Relaxed structures: Ni(001) on LaGaO3(010) (orthorhombic perovskite structure)

The metal film is strained to fit the substrate, and the learned potential PET-MAD placed it. DFT then relaxed the substrate's upper half and the film's two nearest planes, with the rest of the film rigid.

The substrate's slab alone (24 Ga, 24 La and 72 O atoms), relaxed in r2SCAN+rVV10:
120
Lattice="-5.5075 5.481 0 -5.5075 -10.9621 0 0 0 33.6734" pbc="T T F"
O -8.134 -6.322 5.5
O -8.134 -0.841 5.5
O -2.627 -0.841 5.5
Ga -8.564 -2.471 5.793
Ga -3.056 -2.471 5.793
Ga -3.056 3.01 5.793
O -9.812 -3.659 6.017
O -4.305 -3.659 6.017
O -4.305 1.822 6.017
O -7.824 -8.26 7.572
La -8.273 -5.282 7.557
La -2.765 -5.282 7.557
O -7.824 -2.779 7.572
O -2.316 -2.779 7.572
La -2.765 0.199 7.557
O -5.872 -5.63 7.71
O -5.872 -0.149 7.71
O -0.364 -0.149 7.71
La -5.513 -8.082 7.788
La -5.513 -2.601 7.788
La -5.513 2.88 7.788
O -9.407 -6.669 9.303
O -3.9 -6.669 9.303
O -3.9 -1.188 9.303
O -9.774 -3.915 9.351
O -4.266 -3.915 9.351
O -4.266 1.566 9.351
Ga -8.252 -8.201 9.644
Ga -11.01 -5.475 9.578
Ga -5.502 -5.475 9.578
Ga -8.252 -2.719 9.644
Ga -2.745 -2.719 9.644
Ga -5.502 0.006 9.578
O -7.022 -4.224 9.857
O -7.022 1.257 9.857
O -1.515 1.257 9.857
O -6.719 -7.02 9.954
O -6.719 -1.539 9.954
O -1.212 -1.539 9.954
La -8.227 -5.585 11.525
O -10.639 -5.432 11.536
O -5.131 -5.432 11.536
La -8.227 -0.103 11.525
La -2.72 -0.103 11.525
O -5.131 0.049 11.536
La -5.526 -8.338 11.596
La -5.526 -2.857 11.596
O -8.638 -2.695 11.57
O -3.13 -2.695 11.57
La -5.526 2.624 11.596
O -3.13 2.786 11.57
O -6.764 -6.974 13.217
O -7.005 -4.234 13.217
O -6.764 -1.493 13.217
O -1.256 -1.493 13.217
O -7.005 1.247 13.217
O -1.498 1.247 13.217
Ga -5.508 -5.481 13.499
Ga -8.261 -2.741 13.499
Ga -2.754 -2.741 13.499
Ga -5.508 0 13.499
Ga 0 0 13.499
Ga -2.754 2.74 13.499
O -9.525 -6.739 13.765
O -4.015 -6.734 13.768
O -9.756 -3.991 13.787
O -4.253 -3.988 13.79
O -4.018 -1.258 13.779
O -4.247 1.485 13.784
O -5.87 -5.545 15.427
La -8.277 -5.366 15.392
La -2.787 -5.373 15.419
O -5.898 -0.041 15.43
O -0.377 -0.049 15.42
La -2.776 0.112 15.409
O -7.888 -8.271 15.459
La -5.481 -8.126 15.474
O -7.895 -2.761 15.456
O -2.373 -2.801 15.469
La -5.472 -2.632 15.465
La -5.466 2.846 15.46
O -9.465 -6.688 17.015
O -3.974 -6.678 17.107
O -9.782 -3.995 17.125
O -4.264 -3.99 17.148
O -3.983 -1.214 17.061
O -4.276 1.47 17.13
Ga -5.487 5.448 17.344
Ga -5.515 -5.494 17.354
Ga -8.245 -2.763 17.404
Ga -2.721 -2.747 17.427
Ga -5.517 -0.009 17.352
Ga -2.759 2.74 17.421
O -7.019 -4.302 17.588
O -1.505 1.18 17.616
O -6.652 -7.037 17.716
O -1.136 -1.558 17.676
O -6.665 -1.54 17.69
O -7.047 1.146 17.714
La -8.254 -5.619 19.218
La -2.725 -0.073 19.205
La -5.421 -2.867 19.34
O -8.585 -2.671 19.272
O -3.073 -2.535 19.299
La -8.342 -0.217 19.272
O -3.147 2.84 19.28
La -5.476 -8.435 19.432
O -10.588 -5.466 19.396
O -5.168 -5.318 19.46
O -5.028 0.017 19.467
La -5.565 2.523 19.473
O -7.071 0.896 20.959
O -1.458 1.002 20.979
O -7.334 -4.995 21.213
Ga -5.84 -0.316 21.192
Ga -0.266 -0.249 21.201
Ga -5.82 -5.824 21.254
O -4.947 -7.293 21.394
O -5.53 -1.982 21.462
O -5.424 3.59 21.514

The substrate's slab alone (24 Ga, 24 La and 72 O atoms), relaxed in r2SCAN+rVV10:
120
Lattice="-5.5075 5.481 0 -5.5075 -10.9621 0 0 0 33.6734" pbc="T T F"
O -8.134 -6.322 5.5
O -8.134 -0.841 5.5
O -2.627 -0.841 5.5
Ga -8.564 -2.471 5.793
Ga -3.056 -2.471 5.793
Ga -3.056 3.01 5.793
O -9.812 -3.659 6.017
O -4.305 -3.659 6.017
O -4.305 1.822 6.017
O -7.824 -8.26 7.572
La -8.273 -5.282 7.557
La -2.765 -5.282 7.557
O -7.824 -2.779 7.572
O -2.316 -2.779 7.572
La -2.765 0.199 7.557
O -5.872 -5.63 7.71
O -5.872 -0.149 7.71
O -0.364 -0.149 7.71
La -5.513 -8.082 7.788
La -5.513 -2.601 7.788
La -5.513 2.88 7.788
O -9.407 -6.669 9.303
O -3.9 -6.669 9.303
O -3.9 -1.188 9.303
O -9.774 -3.915 9.351
O -4.266 -3.915 9.351
O -4.266 1.566 9.351
Ga -8.252 -8.201 9.644
Ga -11.01 -5.475 9.578
Ga -5.502 -5.475 9.578
Ga -8.252 -2.719 9.644
Ga -2.745 -2.719 9.644
Ga -5.502 0.006 9.578
O -7.022 -4.224 9.857
O -7.022 1.257 9.857
O -1.515 1.257 9.857
O -6.719 -7.02 9.954
O -6.719 -1.539 9.954
O -1.212 -1.539 9.954
La -8.227 -5.585 11.525
O -10.639 -5.432 11.536
O -5.131 -5.432 11.536
La -8.227 -0.103 11.525
La -2.72 -0.103 11.525
O -5.131 0.049 11.536
La -5.526 -8.338 11.596
La -5.526 -2.857 11.596
O -8.638 -2.695 11.57
O -3.13 -2.695 11.57
La -5.526 2.624 11.596
O -3.13 2.786 11.57
O -6.764 -6.974 13.217
O -7.005 -4.234 13.217
O -6.764 -1.493 13.217
O -1.256 -1.493 13.217
O -7.005 1.247 13.217
O -1.498 1.247 13.217
Ga -5.508 -5.481 13.499
Ga -8.261 -2.741 13.499
Ga -2.754 -2.741 13.499
Ga -5.508 0 13.499
Ga 0 0 13.499
Ga -2.754 2.74 13.499
O -9.517 -6.728 13.78
O -4.01 -6.728 13.78
O -9.759 -3.988 13.78
O -4.251 -3.988 13.78
O -4.01 -1.247 13.78
O -4.251 1.493 13.78
O -5.884 -5.527 15.427
La -8.28 -5.365 15.399
La -2.773 -5.365 15.399
O -5.884 -0.045 15.427
O -0.376 -0.045 15.427
La -2.773 0.116 15.399
O -7.885 -8.272 15.462
La -5.473 -8.119 15.47
O -7.885 -2.791 15.462
O -2.378 -2.791 15.462
La -5.473 -2.638 15.47
La -5.473 2.843 15.47
O -9.472 -6.683 17.042
O -3.965 -6.683 17.042
O -3.965 -1.202 17.042
O -9.777 -3.999 17.14
O -4.269 -3.999 17.14
O -4.269 1.482 17.14
Ga -5.499 -5.503 17.35
Ga -8.256 -2.747 17.418
Ga -2.748 -2.747 17.418
Ga -5.499 -0.022 17.35
Ga -2.748 2.734 17.418
Ga -5.499 5.459 17.35
O -7.02 -4.309 17.647
O -7.02 1.172 17.647
O -1.512 1.173 17.647
O -6.651 -7.036 17.694
O -6.651 -1.555 17.694
O -1.144 -1.555 17.694
La -8.267 -5.622 19.208
La -8.267 -0.141 19.208
La -2.76 -0.141 19.208
O -8.624 -2.594 19.284
O -3.116 -2.594 19.284
O -3.116 2.887 19.284
La -5.519 -8.423 19.438
O -10.578 -5.445 19.429
O -5.07 -5.445 19.429
La -5.519 -2.942 19.438
O -5.07 0.036 19.429
La -5.519 2.539 19.438
O -7.063 -4.569 20.979
O -7.063 0.912 20.979
O -1.556 0.912 20.979
Ga -5.811 -5.755 21.204
Ga -5.811 -0.274 21.204
Ga -0.304 -0.274 21.204
O -5.385 -7.388 21.494
O -5.385 -1.907 21.494
O -5.385 3.574 21.494

The strained film alone (60 Ni atoms), relaxed in r2SCAN+rVV10:
60
Lattice="-5.5075 5.481 0 -5.5075 -10.9621 0 0 0 33.6734" pbc="T T F"
Ni -6.007 -9.09 23.798
Ni -7.843 -7.263 23.798
Ni -4.538 -7.263 23.798
Ni -9.678 -5.436 23.798
Ni -6.374 -5.436 23.798
Ni -3.069 -5.436 23.798
Ni -8.21 -3.609 23.798
Ni -4.905 -3.609 23.798
Ni -6.741 -1.782 23.798
Ni -3.436 -1.782 23.798
Ni -5.272 0.045 23.798
Ni -1.968 0.045 23.798
Ni -7.108 1.872 23.798
Ni -3.804 1.872 23.798
Ni -5.639 3.699 23.798
Ni -6.19 -7.263 25.474
Ni -8.026 -5.436 25.474
Ni -4.722 -5.436 25.474
Ni -9.862 -3.609 25.474
Ni -6.558 -3.609 25.474
Ni -3.253 -3.609 25.474
Ni -8.393 -1.782 25.474
Ni -5.089 -1.782 25.474
Ni -1.784 -1.782 25.474
Ni -6.925 0.045 25.474
Ni -3.62 0.045 25.474
Ni -0.316 0.045 25.474
Ni -5.456 1.872 25.474
Ni -2.151 1.872 25.474
Ni -3.987 3.699 25.474
Ni -6.008 -9.092 27.242
Ni -7.844 -7.265 27.242
Ni -4.539 -7.265 27.242
Ni -9.679 -5.438 27.242
Ni -6.375 -5.438 27.242
Ni -3.07 -5.438 27.242
Ni -8.211 -3.611 27.242
Ni -4.906 -3.611 27.242
Ni -6.742 -1.784 27.242
Ni -3.438 -1.784 27.242
Ni -5.273 0.043 27.242
Ni -1.969 0.043 27.242
Ni -7.109 1.87 27.242
Ni -3.805 1.87 27.242
Ni -5.641 3.697 27.242
Ni -6.191 -7.265 28.976
Ni -8.027 -5.438 28.976
Ni -4.723 -5.438 28.976
Ni -9.863 -3.611 28.976
Ni -6.559 -3.611 28.976
Ni -3.254 -3.611 28.976
Ni -8.394 -1.784 28.976
Ni -5.09 -1.784 28.976
Ni -1.785 -1.784 28.976
Ni -6.926 0.043 28.976
Ni -3.621 0.043 28.976
Ni -0.317 0.043 28.976
Ni -5.457 1.87 28.976
Ni -2.152 1.87 28.976
Ni -3.988 3.697 28.976
